Relaxed structures from a DFT study of these cases:
- (benzene)(1,3-cyclohexadiene)ruthenium adsorbed on a full inhibitor layer of acetic acid (bound by AcOH + OH* → C2H3O2* + H2O; 0.7 per nm²) on methylated amorphous SiO2 (a model of SiOCH), with 2.8 Si-CH3 and 1.4 OH per nm²
- the reaction O-H* + Ru(C6H6)(chd) → O-Ru(C6H6)(chd·H)* (Ru(C6H6)(chd) = (benzene)(1,3-cyclohexadiene)ruthenium) at a full inhibitor layer of acetic acid (bound by AcOH + OH* → C2H3O2* + H2O; 0.7 per nm²) on methylated amorphous SiO2 (a model of SiOCH), with 2.8 Si-CH3 and 1.4 OH per nm²
- the reaction [C2H3O2]* + Ru(C6H6)(chd) → [C2H3O2]Ru(C6H6)* + chd (Ru(C6H6)(chd) = (benzene)(1,3-cyclohexadiene)ruthenium) at a full inhibitor layer of acetic acid (bound by AcOH + OH* → C2H3O2* + H2O; 0.7 per nm²) on methylated amorphous SiO2 (a model of SiOCH), with 2.8 Si-CH3 and 1.4 OH per nm²

They can include metastable forms and reference structures, such as a clean host or a free molecule. Learned potentials proposed many of the starting structures, and made any amorphous part.

A slab (C18H36O57RuSi29), relaxed in r2SCAN+rVV10 with the first 34 atoms held:
141
Lattice="12.0481 0 0 -0.1842 12.0409 0 0 0 27.5" pbc="T T F"
H 6.495 8.504 6
H 1.397 2.37 6.221
H 5.891 4.253 6.189
H 11.44 11.547 6.235
O 0.269 11.591 6.618
O 0.771 2.226 6.933
O 8.161 3.645 7.092
H 10.633 4.226 7.212
Si 6.606 3.958 7.436
Si 6.571 8.685 7.449
Si 0.771 0.764 7.654
O 7.192 10.182 7.743
H 2.94 4.14 7.884
Si 9.444 3.98 8.027
O 5.941 2.668 8.148
O 7.549 7.546 8.092
O 5.076 8.57 8.086
O 2.237 0.405 8.21
O 6.488 5.182 8.481
O 9.145 0.083 8.704
O 11.695 0.874 8.784
O 9.067 5.368 8.81
O 3.884 10.753 8.875
O 9.703 2.679 8.951
Si 7.654 6.183 8.968
Si 7.948 10.878 9
Si 3.326 0.06 9.347
Si 10.2 1.178 9.301
Si 4.285 9.267 9.312
O 8.806 9.659 9.647
O 2.968 8.441 9.835
O 6.863 11.426 10.101
O 5.329 9.28 10.562
O 2.308 11.819 10.685
Si 3.016 4.301 9.332
O 3.01 5.895 9.472
O 4.472 1.164 9.661
Si 5.366 2.514 9.671
O 4.385 3.747 9.989
O 1.803 3.604 10.154
O 7.306 6.466 10.515
Si 2.849 7.026 10.585
O 6.529 2.618 10.821
O 10.322 1.088 10.903
Si 9.206 9.477 11.21
O 1.409 6.797 11.299
O 11.726 3.264 11.537
O 10.685 10.032 11.464
O 4.137 7.033 11.584
Si 1.298 3.322 11.669
O 9.019 7.967 11.722
Si 7.098 11.462 11.713
Si 10.46 2.344 11.914
O 9.032 3.158 11.859
Si 4.965 8.405 11.92
Si 7.576 2.407 12.046
Si 7.671 7.091 11.954
Si 2.013 0.303 12.133
O 7.935 0.841 12.075
O 8.191 10.356 12.097
O 1.971 1.937 12.214
O 0.316 11.849 12.33
O 6.408 7.972 12.516
O 1.673 4.579 12.651
O 5.87 11.239 12.736
Si 1.147 6.126 12.761
Si 11.448 10.607 12.761
O 3.963 9.251 12.861
O 7.987 5.958 13.034
O 11.681 6.143 13.35
O 0.294 9.363 13.255
O 2.745 11.627 13.259
O 10.747 1.824 13.406
O 7.093 2.747 13.556
H 9.221 3.9 13.76
O 1.919 7.169 13.757
O 10.415 11.232 13.877
Si 3.353 10.286 13.957
Si 1.132 8.488 14.339
Si 5.982 11.208 14.401
Si 10.317 0.693 14.463
O 9.169 4.292 14.641
Si 8.48 5.777 14.581
H 7.095 9.074 14.671
H 8.293 10.358 14.754
O 6.268 0.686 14.914
O 8.804 1.008 14.887
Si 7.384 1.854 14.931
Si 11.272 6.51 14.926
O 9.68 6.833 14.94
O 2.254 9.512 14.873
O 4.544 10.694 14.941
C 7.282 10.082 15.044
H 3.807 1.305 15.35
O 0.016 7.902 15.353
H 6.224 5.414 15.456
H 2.154 3.109 15.605
O 11.312 0.925 15.745
C 7.075 6.039 15.731
H 6.754 7.081 15.682
H 11.499 4.202 15.774
H 0.876 5.202 16.115
C 11.832 5.194 16.074
H 7.214 10.06 16.135
C 3.487 1.609 16.339
H 11.059 10.165 16.351
C 2.573 2.635 16.487
C 7.201 2.75 16.514
H 6.244 3.271 16.559
C 11.795 0.149 16.733
H 8.011 3.444 16.714
H 7.341 5.825 16.766
H 9.77 11.155 17.036
H 11.471 5.39 17.087
C 10.843 10.958 17.073
H 3.599 9.452 17.177
H 4.919 0.337 17.341
O 0.751 0.531 17.295
H 7.182 1.993 17.303
H 1.099 9.174 17.382
C 4.033 0.949 17.473
C 2.159 3.039 17.764
H 1.41 3.81 17.88
C 3.053 9.729 18.072
H 11.149 10.612 18.057
C 1.639 9.567 18.241
Ru 2.278 11.632 18.285
C 3.676 1.421 18.773
C 2.707 2.438 18.886
H 4.76 10.651 19.13
C 3.702 10.404 19.156
H 4.276 1.158 19.637
H 0.024 9.133 19.603
C 1.118 9.105 19.591
H 1.391 8.055 19.761
H 2.416 2.778 19.875
C 2.794 10.873 20.163
C 1.687 9.997 20.703
H 3.197 11.581 20.887
H 0.904 10.644 21.11
H 2.056 9.398 21.548

A slab (C18H36O57RuSi29), relaxed in r2SCAN+rVV10 with the first 34 atoms held:
141
Lattice="12.0481 0 0 -0.1842 12.0409 0 0 0 27.5" pbc="T T F"
H 6.495 8.504 6
H 1.397 2.37 6.221
H 5.891 4.253 6.189
H 11.44 11.547 6.235
O 0.269 11.591 6.618
O 0.771 2.226 6.933
O 8.161 3.645 7.092
H 10.633 4.226 7.212
Si 6.606 3.958 7.436
Si 6.571 8.685 7.449
Si 0.771 0.764 7.654
O 7.192 10.182 7.743
H 2.94 4.14 7.884
Si 9.444 3.98 8.027
O 5.941 2.668 8.148
O 7.549 7.546 8.092
O 5.076 8.57 8.086
O 2.237 0.405 8.21
O 6.488 5.182 8.481
O 9.145 0.083 8.704
O 11.695 0.874 8.784
O 9.067 5.368 8.81
O 3.884 10.753 8.875
O 9.703 2.679 8.951
Si 7.654 6.183 8.968
Si 7.948 10.878 9
Si 3.326 0.06 9.347
Si 10.2 1.178 9.301
Si 4.285 9.267 9.312
O 8.806 9.659 9.647
O 2.968 8.441 9.835
O 6.863 11.426 10.101
O 5.329 9.28 10.562
O 2.308 11.819 10.685
Si 3.014 4.298 9.331
O 3.009 5.893 9.466
O 4.475 1.163 9.66
Si 5.365 2.515 9.668
O 4.383 3.746 9.99
O 1.801 3.6 10.152
O 7.308 6.461 10.516
Si 2.851 7.023 10.579
O 6.538 2.629 10.806
O 10.325 1.09 10.904
Si 9.197 9.483 11.216
O 1.411 6.791 11.293
O 10.667 10.041 11.498
O 11.73 3.263 11.55
O 4.14 7.028 11.577
Si 1.305 3.313 11.67
O 9.023 7.968 11.717
Si 7.087 11.468 11.715
Si 10.471 2.335 11.924
O 9.042 3.154 11.877
Si 4.977 8.393 11.918
Si 7.576 2.411 12.033
Si 7.684 7.085 11.951
Si 2.002 0.292 12.134
O 7.936 0.847 12.055
O 8.164 10.347 12.101
O 1.968 1.927 12.214
O 0.308 11.829 12.304
O 6.417 7.954 12.517
O 1.691 4.572 12.647
Si 1.161 6.118 12.756
Si 11.444 10.61 12.794
O 5.86 11.283 12.75
O 3.999 9.231 12.887
O 8.026 5.95 13.022
O 2.758 11.595 13.218
O 0.271 9.349 13.287
O 10.762 1.814 13.419
O 11.7 6.121 13.36
O 7.061 2.756 13.533
H 9.228 3.875 13.707
O 1.929 7.167 13.746
Si 3.35 10.278 13.948
O 10.417 11.239 13.914
Si 1.133 8.476 14.347
Si 5.945 11.258 14.415
Si 10.28 0.694 14.472
O 9.198 4.252 14.597
Si 8.514 5.74 14.564
H 8.246 10.345 14.728
O 8.739 0.983 14.804
H 6.991 9.112 14.776
O 6.197 0.739 14.947
Si 7.357 1.867 14.905
Si 11.307 6.474 14.94
O 2.264 9.495 14.872
O 9.713 6.78 14.971
O 4.511 10.73 14.952
C 7.238 10.133 15.074
O 1.061 0.428 15.263
H 6.237 5.396 15.397
O 0.054 7.855 15.384
H 6.789 7.048 15.627
C 7.095 6.002 15.691
H 11.427 4.17 15.772
O 11.037 0.976 15.919
H 0.906 5.047 16.035
H 4.498 8.219 16.029
C 0.329 0.905 16.095
C 11.864 5.125 16.063
H 7.217 10.182 16.167
C 7.259 2.766 16.499
H 6.339 3.345 16.579
H 8.109 3.417 16.677
H 7.325 5.799 16.737
H 2.429 11.09 16.791
H 2.277 7.404 16.9
C 4.381 7.819 17.03
H 11.577 5.343 17.095
H 7.235 2.002 17.281
C 0.753 1.481 17.406
H 1.832 1.435 17.506
H 0.405 2.513 17.474
C 3.147 7.307 17.547
H 4.699 11.744 17.59
H 3.261 5.172 17.816
H 6.373 8.372 17.779
C 2.717 10.896 17.814
C 5.417 7.912 18.004
H 0.281 0.926 18.219
H 0.896 9.834 18.286
C 4.013 11.25 18.267
C 3.145 6.077 18.431
Ru 3.756 9.081 18.622
C 1.846 10.188 18.67
H 2.171 5.992 18.92
C 5.026 7.474 19.312
H 4.956 5.321 19.387
C 4.266 6.172 19.476
C 4.388 10.986 19.611
C 2.222 9.881 20.008
H 5.376 11.252 19.964
H 5.72 7.7 20.119
H 3.852 6.125 20.486
C 3.5 10.289 20.464
H 1.554 9.335 20.658
H 3.82 10.022 21.462

A slab (C18H36O57RuSi29), relaxed in r2SCAN+rVV10 with the first 34 atoms held:
141
Lattice="12.0481 0 0 -0.1842 12.0409 0 0 0 27.5" pbc="T T F"
H 6.495 8.504 6
H 1.397 2.37 6.221
H 5.891 4.253 6.189
H 11.44 11.547 6.235
O 0.269 11.591 6.618
O 0.771 2.226 6.933
O 8.161 3.645 7.092
H 10.633 4.226 7.212
Si 6.606 3.958 7.436
Si 6.571 8.685 7.449
Si 0.771 0.764 7.654
O 7.192 10.182 7.743
H 2.94 4.14 7.884
Si 9.444 3.98 8.027
O 5.941 2.668 8.148
O 7.549 7.546 8.092
O 5.076 8.57 8.086
O 2.237 0.405 8.21
O 6.488 5.182 8.481
O 9.145 0.083 8.704
O 11.695 0.874 8.784
O 9.067 5.368 8.81
O 3.884 10.753 8.875
O 9.703 2.679 8.951
Si 7.654 6.183 8.968
Si 7.948 10.878 9
Si 3.326 0.06 9.347
Si 10.2 1.178 9.301
Si 4.285 9.267 9.312
O 8.806 9.659 9.647
O 2.968 8.441 9.835
O 6.863 11.426 10.101
O 5.329 9.28 10.562
O 2.308 11.819 10.685
Si 3.017 4.297 9.33
O 3.014 5.892 9.465
O 4.475 1.163 9.661
Si 5.367 2.513 9.669
O 4.385 3.745 9.991
O 1.803 3.595 10.149
O 7.309 6.459 10.517
Si 2.851 7.023 10.577
O 6.542 2.627 10.803
O 10.325 1.089 10.905
Si 9.198 9.482 11.216
O 1.406 6.786 11.281
O 11.732 3.261 11.549
O 10.669 10.039 11.497
O 4.137 7.03 11.579
Si 1.307 3.31 11.667
O 9.024 7.966 11.717
Si 7.086 11.467 11.716
Si 10.473 2.334 11.926
O 9.044 3.152 11.88
Si 4.974 8.396 11.92
Si 7.578 2.41 12.033
Si 7.681 7.086 11.953
Si 2.003 0.29 12.135
O 7.937 0.845 12.06
O 8.164 10.345 12.1
O 1.968 1.925 12.216
O 0.308 11.83 12.31
O 6.414 7.957 12.516
O 1.695 4.571 12.641
Si 1.16 6.115 12.744
O 5.858 11.281 12.749
Si 11.441 10.611 12.795
O 3.997 9.238 12.886
O 8.017 5.957 13.032
O 2.758 11.599 13.224
O 0.268 9.351 13.29
O 10.768 1.813 13.421
O 11.7 6.111 13.351
O 7.059 2.761 13.53
H 9.217 3.881 13.713
O 1.928 7.167 13.73
O 10.4 11.239 13.902
Si 3.351 10.28 13.954
Si 1.136 8.474 14.34
Si 5.947 11.26 14.416
Si 10.279 0.694 14.471
O 9.185 4.256 14.604
Si 8.51 5.749 14.574
H 7.012 9.118 14.734
H 8.254 10.363 14.731
O 8.745 1.003 14.816
O 6.202 0.741 14.939
Si 7.354 1.876 14.905
Si 11.312 6.463 14.931
O 2.271 9.482 14.872
O 9.722 6.78 14.969
O 4.515 10.727 14.958
C 7.245 10.132 15.064
O 1.029 0.176 15.325
H 6.225 5.471 15.428
O 0.064 7.842 15.378
C 7.112 6.032 15.724
H 6.85 7.091 15.702
H 11.388 4.169 15.808
O 11.055 0.953 15.913
H 0.908 4.995 15.972
C 0.324 0.734 16.129
C 11.872 5.115 16.055
H 4.6 8.474 16.153
H 7.216 10.15 16.156
H 2.674 6.866 16.307
C 7.239 2.782 16.495
H 6.333 3.385 16.55
H 8.101 3.412 16.69
H 7.353 5.786 16.759
H 4.117 4.798 16.881
C 4.49 7.783 16.982
H 11.65 5.366 17.095
C 3.426 6.831 17.092
H 1.93 10.552 17.141
H 7.174 2.022 17.278
C 0.769 1.268 17.452
H 0.556 2.337 17.497
H 1.83 1.087 17.59
C 3.684 5.449 17.657
H 0.501 8.594 17.676
H 2.727 4.997 17.933
C 5.306 7.876 18.147
C 2.008 10.08 18.113
H 0.198 0.79 18.25
H 6.085 8.627 18.241
C 1.198 8.964 18.419
H 5.544 4.992 18.701
Ru 3.297 8.323 18.653
H 3.683 11.297 18.769
C 4.606 5.537 18.88
C 3.013 10.485 19.025
C 4.908 6.989 19.201
H 4.139 5.065 19.748
C 1.323 8.29 19.669
H 0.7 7.435 19.896
H 5.38 7.154 20.169
C 3.138 9.83 20.28
C 2.293 8.736 20.593
H 3.914 10.128 20.974
H 2.434 8.202 21.525

A slab (C18H36O57RuSi29), relaxed in r2SCAN+rVV10 with the first 34 atoms held:
141
Lattice="12.0481 0 0 -0.1842 12.0409 0 0 0 27.5" pbc="T T F"
H 6.495 8.504 6
H 1.397 2.37 6.221
H 5.891 4.253 6.189
H 11.44 11.547 6.235
O 0.269 11.591 6.618
O 0.771 2.226 6.933
O 8.161 3.645 7.092
H 10.633 4.226 7.212
Si 6.606 3.958 7.436
Si 6.571 8.685 7.449
Si 0.771 0.764 7.654
O 7.192 10.182 7.743
H 2.94 4.14 7.884
Si 9.444 3.98 8.027
O 5.941 2.668 8.148
O 7.549 7.546 8.092
O 5.076 8.57 8.086
O 2.237 0.405 8.21
O 6.488 5.182 8.481
O 9.145 0.083 8.704
O 11.695 0.874 8.784
O 9.067 5.368 8.81
O 3.884 10.753 8.875
O 9.703 2.679 8.951
Si 7.654 6.183 8.968
Si 7.948 10.878 9
Si 3.326 0.06 9.347
Si 10.2 1.178 9.301
Si 4.285 9.267 9.312
O 8.806 9.659 9.647
O 2.968 8.441 9.835
O 6.863 11.426 10.101
O 5.329 9.28 10.562
O 2.308 11.819 10.685
Si 3.021 4.285 9.319
O 3.063 5.883 9.437
O 4.479 1.157 9.661
Si 5.364 2.512 9.66
O 4.375 3.732 9.998
O 1.798 3.566 10.108
Si 2.868 7.01 10.542
O 7.328 6.378 10.552
O 6.545 2.658 10.768
O 10.36 1.108 10.904
O 1.405 6.752 11.193
Si 9.172 9.463 11.213
O 10.656 9.976 11.507
Si 1.33 3.288 11.637
O 11.759 3.285 11.57
O 4.122 7.037 11.586
O 9.064 3.203 11.739
O 8.994 7.941 11.662
Si 7.096 11.5 11.728
Si 10.466 2.384 11.904
Si 4.981 8.394 11.916
O 7.944 0.893 11.997
Si 7.623 2.472 11.958
Si 7.695 7.026 11.993
Si 1.955 0.262 12.12
O 8.154 10.352 12.102
O 1.946 1.893 12.204
O 0.273 11.772 12.28
O 6.406 7.919 12.51
O 1.817 4.548 12.569
Si 1.211 6.066 12.647
Si 11.405 10.57 12.802
O 5.906 11.346 12.83
O 4.039 9.258 12.91
O 8.079 6.045 13.211
O 11.758 5.976 13.239
O 2.671 11.546 13.216
O 10.695 1.852 13.414
O 0.176 9.308 13.395
O 7.128 2.86 13.451
O 1.939 7.149 13.631
O 10.368 11.235 13.879
Si 3.292 10.259 13.958
H 9.965 8.326 14.063
H 8.319 8.915 14.129
H 5.252 5.638 14.192
Si 1.091 8.364 14.343
Si 10.195 0.686 14.402
Si 5.829 11.453 14.491
C 9.038 8.284 14.638
O 8.629 0.904 14.665
H 4.764 8.016 14.711
Si 7.367 1.956 14.802
Si 8.546 6.502 14.759
O 6.063 0.984 14.913
Si 11.545 6.046 14.883
O 2.235 9.398 14.864
O 4.394 10.848 14.963
O 9.987 5.775 15.142
C 4.776 5.896 15.131
O 0.935 0.503 15.208
O 0.081 7.554 15.34
H 8.053 10.62 15.307
H 0.167 3.759 15.407
C 4.539 7.249 15.43
H 6.753 9.429 15.502
C 7.001 10.491 15.522
H 1.549 4.853 15.582
H 9.246 8.714 15.618
H 4.758 3.839 15.821
C 0.476 4.748 15.754
O 7.513 6.037 15.847
O 10.889 0.921 15.899
C 0.172 0.8 16.094
C 4.546 4.868 16.073
H 8.673 3.421 16.178
C 7.688 2.961 16.285
H 6.987 3.776 16.441
H 6.812 10.853 16.54
C 4.094 7.583 16.725
H 0.298 4.807 16.831
H 3.959 8.624 16.992
Ru 5.901 6.38 17.063
H 7.709 2.313 17.165
C 4.047 5.211 17.36
H 9.248 7.34 17.445
C 0.561 1.08 17.511
H 1.634 0.965 17.629
H 7.234 8.775 17.614
H 8.84 5.085 17.653
C 3.773 6.557 17.664
H 0.254 2.093 17.775
H 3.869 4.44 18.098
C 7.246 7.799 18.085
H 0.028 0.4 18.178
C 8.589 7.14 18.289
C 8.415 5.62 18.498
C 6.938 5.332 18.634
H 6.689 4.272 18.685
H 3.417 6.822 18.652
C 6.185 7.453 18.936
H 5.391 8.165 19.14
H 9.059 7.605 19.165
H 8.941 5.294 19.407
C 6.355 6.196 19.75
H 5.388 5.825 20.098
H 7.008 6.311 20.633

A slab (C18H36O57RuSi29), relaxed in r2SCAN+rVV10 with the first 34 atoms held:
141
Lattice="12.0481 0 0 -0.1842 12.0409 0 0 0 27.5" pbc="T T F"
H 6.495 8.504 6
H 1.397 2.37 6.221
H 5.891 4.253 6.189
H 11.44 11.547 6.235
O 0.269 11.591 6.618
O 0.771 2.226 6.933
O 8.161 3.645 7.092
H 10.633 4.226 7.212
Si 6.606 3.958 7.436
Si 6.571 8.685 7.449
Si 0.771 0.764 7.654
O 7.192 10.182 7.743
H 2.94 4.14 7.884
Si 9.444 3.98 8.027
O 5.941 2.668 8.148
O 7.549 7.546 8.092
O 5.076 8.57 8.086
O 2.237 0.405 8.21
O 6.488 5.182 8.481
O 9.145 0.083 8.704
O 11.695 0.874 8.784
O 9.067 5.368 8.81
O 3.884 10.753 8.875
O 9.703 2.679 8.951
Si 7.654 6.183 8.968
Si 7.948 10.878 9
Si 3.326 0.06 9.347
Si 10.2 1.178 9.301
Si 4.285 9.267 9.312
O 8.806 9.659 9.647
O 2.968 8.441 9.835
O 6.863 11.426 10.101
O 5.329 9.28 10.562
O 2.308 11.819 10.685
Si 3.021 4.284 9.319
O 3.061 5.882 9.436
O 4.479 1.157 9.661
Si 5.364 2.512 9.66
O 4.375 3.732 9.998
O 1.799 3.562 10.107
Si 2.869 7.009 10.54
O 7.328 6.378 10.553
O 6.545 2.657 10.767
O 10.358 1.107 10.904
O 1.406 6.754 11.191
Si 9.172 9.464 11.214
O 10.656 9.976 11.51
Si 1.33 3.286 11.635
O 11.759 3.282 11.568
O 4.123 7.035 11.582
O 9.063 3.202 11.739
O 8.994 7.941 11.664
Si 7.094 11.499 11.728
Si 10.465 2.383 11.903
Si 4.979 8.393 11.915
O 7.939 0.892 12.004
Si 7.621 2.473 11.959
Si 7.694 7.027 11.994
Si 1.955 0.261 12.121
O 8.155 10.353 12.102
O 1.945 1.892 12.206
O 0.273 11.771 12.283
O 6.404 7.921 12.511
O 1.818 4.548 12.565
Si 1.212 6.066 12.644
Si 11.402 10.572 12.807
O 5.903 11.336 12.826
O 4.032 9.255 12.905
O 8.077 6.046 13.213
O 11.759 5.975 13.233
O 2.671 11.545 13.218
O 10.695 1.854 13.414
O 0.171 9.31 13.401
O 7.126 2.867 13.45
O 1.939 7.147 13.632
O 10.361 11.24 13.88
Si 3.289 10.255 13.957
H 9.964 8.33 14.07
H 8.315 8.909 14.135
H 5.227 5.672 14.255
Si 1.089 8.362 14.344
Si 10.19 0.691 14.404
Si 5.828 11.451 14.486
C 9.038 8.281 14.644
O 8.626 0.919 14.672
H 4.866 8.08 14.729
Si 7.354 1.961 14.802
Si 8.552 6.498 14.76
O 6.054 0.983 14.899
Si 11.548 6.04 14.877
O 2.233 9.396 14.865
O 4.397 10.839 14.962
O 9.992 5.765 15.134
O 0.929 0.474 15.222
C 4.779 5.972 15.196
O 0.077 7.549 15.338
H 8.058 10.629 15.295
H 0.188 3.753 15.384
C 4.612 7.341 15.468
H 6.763 9.44 15.519
C 7.008 10.502 15.522
H 1.558 4.858 15.578
H 9.243 8.711 15.625
C 0.485 4.742 15.742
O 10.886 0.925 15.9
H 4.691 3.935 15.937
O 7.526 6.026 15.853
C 0.167 0.788 16.102
H 8.631 3.424 16.209
C 4.525 4.978 16.166
C 7.646 2.96 16.294
H 6.939 3.772 16.442
H 6.828 10.878 16.536
H 0.298 4.79 16.818
C 4.202 7.726 16.76
H 4.118 8.778 17.003
Ru 5.958 6.452 17.098
H 7.652 2.307 17.17
H 9.35 7.293 17.42
C 0.552 1.076 17.518
C 4.062 5.375 17.453
H 1.623 0.944 17.643
H 8.86 5.057 17.645
H 7.388 8.8 17.605
C 3.846 6.738 17.726
H 0.263 2.098 17.768
C 7.373 7.826 18.082
H 0.004 0.414 18.189
H 3.864 4.63 18.214
C 8.694 7.123 18.272
C 8.469 5.611 18.494
H 6.7 4.328 18.719
C 6.985 5.378 18.657
H 3.517 7.041 18.712
C 6.315 7.526 18.954
H 9.192 7.575 19.14
H 5.552 8.269 19.167
H 9 5.271 19.395
C 6.454 6.27 19.776
H 5.48 5.938 20.143
H 7.125 6.368 20.647

A slab (C6H22O57Si29), relaxed in r2SCAN+rVV10 with the first 34 atoms held:
114
Lattice="12.0481 0 0 -0.1842 12.0409 0 0 0 25" pbc="T T F"
H 6.495 8.504 6
H 1.397 2.37 6.221
H 5.891 4.253 6.189
H 11.44 11.547 6.235
O 0.269 11.591 6.618
O 0.771 2.226 6.933
O 8.161 3.645 7.092
H 10.633 4.226 7.212
Si 6.606 3.958 7.436
Si 6.571 8.685 7.449
Si 0.771 0.764 7.654
O 7.192 10.182 7.744
H 2.94 4.14 7.884
Si 9.444 3.98 8.027
O 5.941 2.668 8.148
O 7.549 7.546 8.092
O 5.076 8.57 8.086
O 2.237 0.405 8.21
O 6.488 5.182 8.481
O 9.145 0.083 8.704
O 11.695 0.874 8.784
O 9.067 5.368 8.81
O 3.884 10.753 8.875
O 9.703 2.679 8.951
Si 7.654 6.183 8.968
Si 7.948 10.878 9.001
Si 3.326 0.06 9.347
Si 10.2 1.178 9.301
Si 4.285 9.267 9.312
O 8.806 9.659 9.647
O 2.968 8.441 9.835
O 6.863 11.426 10.101
O 5.329 9.28 10.562
O 2.308 11.819 10.685
Si 3.015 4.299 9.331
O 3.007 5.893 9.474
O 4.473 1.164 9.662
Si 5.366 2.514 9.67
O 4.385 3.747 9.989
O 1.803 3.595 10.149
O 7.306 6.462 10.517
Si 2.846 7.026 10.584
O 6.533 2.622 10.816
O 10.327 1.088 10.903
Si 9.202 9.478 11.211
O 1.405 6.799 11.297
O 11.728 3.266 11.539
O 10.682 10.025 11.471
O 4.134 7.034 11.585
Si 1.3 3.318 11.666
O 9.018 7.967 11.72
Si 7.095 11.466 11.714
Si 10.467 2.341 11.917
O 9.039 3.158 11.863
Si 4.966 8.404 11.92
Si 7.581 2.409 12.039
Si 7.672 7.09 11.954
Si 2.007 0.297 12.132
O 7.943 0.844 12.063
O 8.18 10.352 12.097
O 1.965 1.93 12.212
O 0.313 11.835 12.327
O 6.407 7.967 12.516
O 1.687 4.578 12.64
O 5.865 11.269 12.742
Si 1.156 6.123 12.759
Si 11.444 10.599 12.771
O 3.974 9.253 12.868
O 7.998 5.965 13.039
O 0.282 9.353 13.278
O 2.734 11.618 13.259
O 10.757 1.819 13.407
O 11.697 6.127 13.363
O 7.09 2.747 13.547
H 9.221 3.9 13.737
O 1.93 7.168 13.751
O 10.41 11.23 13.877
Si 3.35 10.284 13.96
Si 1.136 8.478 14.349
Si 5.963 11.24 14.409
Si 10.322 0.692 14.469
O 9.172 4.28 14.624
Si 8.5 5.772 14.581
H 7.05 9.099 14.668
H 8.27 10.362 14.737
O 6.242 0.717 14.937
O 8.79 0.99 14.856
Si 7.389 1.856 14.919
Si 11.299 6.483 14.945
O 2.259 9.504 14.882
O 4.528 10.717 14.948
O 9.707 6.812 14.958
C 7.259 10.103 15.04
H 6.23 5.458 15.44
O 0.048 7.87 15.379
C 7.1 6.045 15.736
H 6.816 7.099 15.713
O 11.289 0.931 15.763
H 11.446 4.173 15.789
H 0.885 5.088 16.088
C 11.841 5.145 16.079
H 7.204 10.079 16.132
H 10.788 10.324 16.407
C 7.262 2.759 16.507
H 6.353 3.358 16.555
H 8.121 3.393 16.707
H 7.358 5.795 16.765
H 9.404 11.269 16.941
C 11.446 0.294 16.965
H 11.522 5.355 17.103
C 10.463 11.076 17.13
H 7.193 2.003 17.293
O 0.138 0.754 17.782
H 10.595 10.692 18.137

A slab (C6H22O57Si29), relaxed in r2SCAN+rVV10 with the first 34 atoms held:
114
Lattice="12.0481 0 0 -0.1842 12.0409 0 0 0 25" pbc="T T F"
H 6.495 8.504 6
H 1.397 2.37 6.221
H 5.891 4.253 6.189
H 11.44 11.547 6.235
O 0.269 11.591 6.618
O 0.771 2.226 6.933
O 8.161 3.645 7.092
H 10.633 4.226 7.212
Si 6.606 3.958 7.436
Si 6.571 8.685 7.449
Si 0.771 0.764 7.654
O 7.192 10.182 7.744
H 2.94 4.14 7.884
Si 9.444 3.98 8.027
O 5.941 2.668 8.148
O 7.549 7.546 8.092
O 5.076 8.57 8.086
O 2.237 0.405 8.21
O 6.488 5.182 8.481
O 9.145 0.083 8.704
O 11.695 0.874 8.784
O 9.067 5.368 8.81
O 3.884 10.753 8.875
O 9.703 2.679 8.951
Si 7.654 6.183 8.968
Si 7.948 10.878 9.001
Si 3.326 0.06 9.347
Si 10.2 1.178 9.301
Si 4.285 9.267 9.312
O 8.806 9.659 9.647
O 2.968 8.441 9.835
O 6.863 11.426 10.101
O 5.329 9.28 10.562
O 2.308 11.819 10.685
Si 3.016 4.299 9.331
O 3.007 5.893 9.473
O 4.472 1.164 9.661
Si 5.366 2.514 9.67
O 4.386 3.747 9.989
O 1.804 3.595 10.149
O 7.307 6.462 10.517
Si 2.846 7.025 10.584
O 6.533 2.62 10.815
O 10.326 1.089 10.903
Si 9.202 9.478 11.211
O 1.405 6.798 11.296
O 11.727 3.267 11.538
O 10.683 10.024 11.471
O 4.134 7.034 11.585
Si 1.3 3.318 11.666
O 9.018 7.966 11.72
Si 7.095 11.466 11.714
Si 10.466 2.342 11.916
O 9.038 3.159 11.861
Si 4.966 8.404 11.92
Si 7.58 2.409 12.038
Si 7.672 7.09 11.954
Si 2.006 0.296 12.133
O 7.942 0.844 12.066
O 8.181 10.352 12.097
O 1.964 1.93 12.211
O 0.314 11.833 12.328
O 6.408 7.966 12.516
O 1.687 4.577 12.64
O 5.866 11.267 12.742
Si 1.156 6.123 12.759
Si 11.442 10.599 12.772
O 3.975 9.252 12.869
O 7.999 5.965 13.039
O 0.274 9.352 13.286
O 2.734 11.617 13.26
O 10.756 1.822 13.407
O 11.697 6.126 13.363
O 7.09 2.749 13.547
H 9.217 3.898 13.74
O 1.929 7.169 13.75
O 10.403 11.233 13.872
Si 3.35 10.283 13.961
Si 1.134 8.477 14.352
Si 5.963 11.24 14.409
Si 10.322 0.695 14.468
O 9.169 4.28 14.626
Si 8.499 5.773 14.581
H 7.055 9.101 14.671
H 8.272 10.367 14.731
O 6.244 0.717 14.934
O 8.794 0.999 14.863
Si 7.389 1.859 14.919
Si 11.299 6.479 14.946
O 2.26 9.502 14.882
O 4.529 10.716 14.948
O 9.708 6.811 14.96
C 7.263 10.106 15.04
H 6.231 5.452 15.44
O 0.051 7.862 15.384
C 7.098 6.046 15.734
H 6.807 7.098 15.705
O 11.302 0.921 15.755
H 11.442 4.165 15.775
H 0.879 5.075 16.092
C 11.836 5.135 16.076
H 7.214 10.086 16.132
H 10.563 10.37 16.346
C 7.248 2.762 16.507
H 6.332 3.351 16.551
H 8.1 3.405 16.711
H 7.356 5.803 16.765
C 11.502 0.247 16.932
H 11.51 5.338 17.098
C 10.425 11.101 17.145
H 9.38 11.417 17.119
H 7.183 2.005 17.292
O 0.288 0.632 17.696
H 10.649 10.644 18.104
